Relaxed structures: Fm-3m Al(100) on Im-3m Li(100)

20 cells of Al(100) on 13 of Li(100), with [031] along [02-3]; the film is strained by −0.4% and −0.4% in the plane and +0.6% along its normal. The learned potential PET-MAD placed the film on the substrate, for up to three pairs of terminations. DFT then relaxed up to 6 Å on each side of the interface, with the rest of the substrate held and the rest of the film rigid, and the same atoms of each slab alone.

The interface (Al120Li91), relaxed in r2SCAN+rVV10:
211
Lattice="-10.4216 -6.9478 0 6.9478 -10.4216 0 0 0 35.84" pbc="T T F"
Li -3.473 -17.356 6.847
Li -3.473 -13.882 6.847
Li 0.001 -13.882 6.847
Li -6.947 -10.408 6.847
Li -3.473 -10.408 6.847
Li 0.001 -10.408 6.847
Li 3.475 -10.408 6.847
Li -6.947 -6.934 6.847
Li -3.473 -6.934 6.847
Li 0.001 -6.934 6.847
Li 3.475 -6.934 6.847
Li -3.473 -3.46 6.847
Li 0.001 -3.46 6.847
Li -1.736 -15.621 8.697
Li -5.209 -12.147 8.697
Li -1.736 -12.147 8.697
Li 1.738 -12.147 8.697
Li -8.683 -8.673 8.697
Li -5.21 -8.673 8.697
Li -1.736 -8.673 8.697
Li 1.738 -8.673 8.697
Li 5.212 -8.673 8.697
Li -5.21 -5.199 8.697
Li -1.736 -5.199 8.697
Li 1.738 -5.199 8.697
Li -1.736 -1.726 8.697
Li -3.474 -17.365 10.373
Li -3.474 -13.891 10.373
Li 0 -13.891 10.373
Li -6.948 -10.417 10.373
Li -3.474 -10.417 10.373
Li 0 -10.417 10.373
Li 3.474 -10.417 10.373
Li -6.948 -6.944 10.373
Li -3.474 -6.944 10.373
Li 0 -6.944 10.373
Li 3.474 -6.944 10.373
Li -3.474 -3.47 10.373
Li 0 -3.47 10.373
Li -1.737 -15.633 12.059
Li -5.211 -12.159 12.059
Li -1.737 -12.159 12.059
Li 1.737 -12.159 12.059
Li -8.685 -8.685 12.059
Li -5.211 -8.685 12.059
Li -1.737 -8.685 12.059
Li 1.737 -8.685 12.059
Li 5.211 -8.685 12.059
Li -5.211 -5.211 12.059
Li -1.737 -5.211 12.059
Li 1.737 -5.211 12.059
Li -1.737 -1.737 12.059
Li 3.571 -10.973 14.194
Li -3.243 -10.353 14.165
Li -3.652 -7.003 14.201
Li 3.183 -6.689 14.162
Li -3.863 -13.296 14.283
Li -0.148 -11.271 14.304
Li -6.221 -10.867 14.336
Li 0.181 -6.029 14.347
Li -2.701 -16.804 14.391
Li -1.13 -14.024 14.374
Li -7.119 -8.02 14.381
Li 1.373 -3.446 14.407
Li 2.133 -13.441 14.481
Li -2.291 -4.234 14.537
Li -6.148 -5.501 14.62
Li -0.773 -1.754 14.619
Li 1.622 -9.098 14.717
Li -1.106 -8.353 14.67
Li 5.082 -8.741 14.766
Li -5.798 -13.489 16.845
Li -2.005 -12.388 16.796
Li 1.811 -11.395 16.833
Li -1.681 -6.243 16.849
Li 2.184 -5.18 16.803
Li -3.327 -14.899 16.861
Li 0.42 -13.821 16.908
Li -4.461 -11.096 16.868
Li 5.66 -10.415 16.944
Li -0.604 -10.007 16.946
Li -6.88 -9.694 16.929
Li -3.071 -8.684 16.88
Li -9.247 -8.319 16.854
Li 0.804 -7.568 16.947
Li -5.458 -7.325 16.885
Li -7.9 -5.874 16.885
Li -4.124 -4.864 16.867
Li -0.286 -3.818 16.884
Li -2.729 -2.367 16.868
Li 3.245 -8.983 16.977
Al -2.853 -16.816 18.921
Al -1.474 -14.368 18.916
Al 2.338 -13.332 18.909
Al -3.897 -12.985 18.909
Al -0.089 -11.935 18.923
Al -6.342 -11.608 18.922
Al 3.736 -10.909 18.934
Al -2.523 -10.557 18.927
Al 1.309 -9.508 18.933
Al -4.953 -9.181 18.94
Al 5.145 -8.466 18.915
Al -1.136 -8.119 18.926
Al -7.382 -7.786 18.928
Al 2.703 -7.071 18.933
Al -3.571 -6.746 18.919
Al 0.255 -5.691 18.922
Al -5.997 -5.35 18.915
Al -2.188 -4.312 18.901
Al 1.645 -3.274 18.921
Al -0.78 -1.887 18.911
Al -3.383 -14.9 20.912
Al 0.436 -13.857 20.912
Al -5.813 -13.512 20.918
Al -1.997 -12.468 20.916
Al 1.825 -11.427 20.92
Al -4.43 -11.085 20.921
Al 5.648 -10.387 20.912
Al -0.607 -10.035 20.92
Al -6.866 -9.692 20.921
Al 3.22 -8.993 20.918
Al -3.039 -8.648 20.922
Al -9.295 -8.303 20.916
Al 0.782 -7.602 20.919
Al -5.472 -7.256 20.919
Al -1.654 -6.213 20.914
Al -7.903 -5.867 20.915
Al 2.169 -5.173 20.921
Al -4.083 -4.825 20.909
Al -0.267 -3.785 20.912
Al -2.693 -2.398 20.912
Al -2.865 -16.81 22.917
Al -1.473 -14.378 22.916
Al 2.345 -13.338 22.917
Al -3.906 -12.992 22.916
Al -0.086 -11.946 22.917
Al -6.34 -11.6 22.917
Al 3.736 -10.906 22.918
Al -2.519 -10.558 22.916
Al 1.304 -9.514 22.918
Al -4.951 -9.169 22.917
Al 5.127 -8.475 22.917
Al -1.128 -8.125 22.918
Al -7.383 -7.779 22.917
Al 2.695 -7.084 22.918
Al -3.561 -6.735 22.916
Al 0.259 -5.694 22.917
Al -5.992 -5.346 22.916
Al -2.172 -4.303 22.916
Al 1.647 -3.263 22.917
Al -0.782 -1.873 22.917
Al -3.387 -14.9 24.917
Al 0.435 -13.858 24.917
Al -5.818 -13.511 24.917
Al -1.997 -12.469 24.917
Al 1.824 -11.426 24.917
Al -4.429 -11.079 24.917
Al 5.645 -10.384 24.917
Al -0.608 -10.037 24.917
Al -6.86 -9.689 24.917
Al 3.214 -8.995 24.917
Al -3.039 -8.647 24.917
Al -9.292 -8.3 24.917
Al 0.782 -7.605 24.917
Al -5.471 -7.258 24.917
Al -1.65 -6.215 24.917
Al -7.903 -5.868 24.917
Al 2.172 -5.173 24.917
Al -4.081 -4.826 24.917
Al -0.26 -3.784 24.917
Al -2.692 -2.394 24.917
Al -2.866 -16.811 26.937
Al -1.476 -14.379 26.937
Al 2.345 -13.337 26.937
Al -3.908 -12.989 26.937
Al -0.087 -11.947 26.937
Al -6.34 -11.6 26.937
Al 3.735 -10.905 26.937
Al -2.518 -10.558 26.937
Al 1.303 -9.515 26.937
Al -4.95 -9.168 26.937
Al 5.124 -8.473 26.937
Al -1.129 -8.126 26.937
Al -7.382 -7.779 26.937
Al 2.692 -7.084 26.937
Al -3.561 -6.736 26.937
Al 0.261 -5.694 26.937
Al -5.992 -5.347 26.937
Al -2.171 -4.305 26.937
Al 1.65 -3.263 26.937
Al -0.782 -1.873 26.937
Al -3.385 -14.902 28.973
Al 0.436 -13.86 28.973
Al -5.817 -13.512 28.973
Al -1.996 -12.47 28.973
Al 1.825 -11.428 28.973
Al -4.428 -11.08 28.973
Al 5.647 -10.386 28.973
Al -0.606 -10.038 28.973
Al -6.859 -9.691 28.973
Al 3.215 -8.996 28.973
Al -3.038 -8.649 28.973
Al -9.291 -8.301 28.973
Al 0.783 -7.607 28.973
Al -5.47 -7.259 28.973
Al -1.648 -6.217 28.973
Al -7.902 -5.87 28.973
Al 2.173 -5.175 28.973
Al -4.08 -4.827 28.973
Al -0.259 -3.785 28.973
Al -2.691 -2.396 28.973

The strained slab of Fm-3m Al(100) alone (Al120), relaxed in r2SCAN+rVV10:
120
Lattice="-10.4216 -6.9478 0 6.9478 -10.4216 0 0 0 24" pbc="T T F"
Al -2.864 -16.81 7.073
Al -1.475 -14.378 7.073
Al 2.346 -13.336 7.073
Al -3.906 -12.988 7.073
Al -0.085 -11.946 7.073
Al -6.338 -11.599 7.073
Al 3.736 -10.904 7.073
Al -2.517 -10.557 7.073
Al 1.304 -9.515 7.073
Al -4.949 -9.167 7.073
Al 5.126 -8.472 7.073
Al -1.127 -8.125 7.073
Al -7.38 -7.778 7.073
Al 2.694 -7.083 7.073
Al -3.559 -6.736 7.073
Al 0.262 -5.693 7.073
Al -5.991 -5.346 7.073
Al -2.169 -4.304 7.073
Al 1.652 -3.262 7.073
Al -0.78 -1.872 7.073
Al -3.385 -14.899 9.074
Al 0.436 -13.857 9.074
Al -5.817 -13.509 9.074
Al -1.996 -12.467 9.074
Al 1.825 -11.425 9.074
Al -4.428 -11.078 9.074
Al 5.647 -10.383 9.074
Al -0.606 -10.036 9.074
Al -6.859 -9.688 9.074
Al 3.215 -8.993 9.074
Al -3.038 -8.646 9.074
Al -9.291 -8.299 9.074
Al 0.783 -7.604 9.074
Al -5.47 -7.256 9.074
Al -1.648 -6.214 9.074
Al -7.901 -5.867 9.074
Al 2.173 -5.172 9.074
Al -4.08 -4.825 9.074
Al -0.259 -3.783 9.074
Al -2.691 -2.393 9.074
Al -2.865 -16.81 11.048
Al -1.475 -14.378 11.048
Al 2.346 -13.336 11.048
Al -3.907 -12.989 11.048
Al -0.086 -11.946 11.048
Al -6.339 -11.599 11.048
Al 3.736 -10.904 11.048
Al -2.517 -10.557 11.048
Al 1.304 -9.515 11.048
Al -4.949 -9.167 11.048
Al 5.125 -8.472 11.048
Al -1.128 -8.125 11.048
Al -7.381 -7.778 11.048
Al 2.693 -7.083 11.048
Al -3.559 -6.736 11.048
Al 0.262 -5.693 11.048
Al -5.991 -5.346 11.048
Al -2.17 -4.304 11.048
Al 1.651 -3.262 11.048
Al -0.78 -1.872 11.048
Al -3.386 -14.899 13.013
Al 0.435 -13.857 13.013
Al -5.818 -13.51 13.013
Al -1.997 -12.467 13.013
Al 1.825 -11.425 13.013
Al -4.428 -11.078 13.013
Al 5.646 -10.383 13.013
Al -0.607 -10.036 13.013
Al -6.86 -9.688 13.013
Al 3.214 -8.993 13.013
Al -3.039 -8.646 13.013
Al -9.292 -8.299 13.013
Al 0.783 -7.604 13.013
Al -5.47 -7.257 13.013
Al -1.649 -6.214 13.013
Al -7.902 -5.867 13.013
Al 2.172 -5.172 13.013
Al -4.081 -4.825 13.013
Al -0.26 -3.783 13.013
Al -2.691 -2.393 13.013
Al -2.865 -16.81 15.033
Al -1.476 -14.378 15.033
Al 2.345 -13.336 15.033
Al -3.908 -12.988 15.033
Al -0.086 -11.946 15.033
Al -6.339 -11.599 15.033
Al 3.735 -10.904 15.033
Al -2.518 -10.557 15.033
Al 1.303 -9.514 15.033
Al -4.95 -9.167 15.033
Al 5.124 -8.472 15.033
Al -1.128 -8.125 15.033
Al -7.381 -7.777 15.033
Al 2.693 -7.083 15.033
Al -3.56 -6.735 15.033
Al 0.261 -5.693 15.033
Al -5.992 -5.346 15.033
Al -2.171 -4.304 15.033
Al 1.651 -3.261 15.033
Al -0.781 -1.872 15.033
Al -3.385 -14.901 17.07
Al 0.436 -13.858 17.07
Al -5.817 -13.511 17.07
Al -1.995 -12.469 17.07
Al 1.826 -11.427 17.07
Al -4.427 -11.079 17.07
Al 5.647 -10.385 17.07
Al -0.606 -10.037 17.07
Al -6.859 -9.69 17.07
Al 3.215 -8.995 17.07
Al -3.038 -8.648 17.07
Al -9.291 -8.3 17.07
Al 0.784 -7.605 17.07
Al -5.469 -7.258 17.07
Al -1.648 -6.216 17.07
Al -7.901 -5.869 17.07
Al 2.173 -5.174 17.07
Al -4.08 -4.826 17.07
Al -0.259 -3.784 17.07
Al -2.69 -2.395 17.07
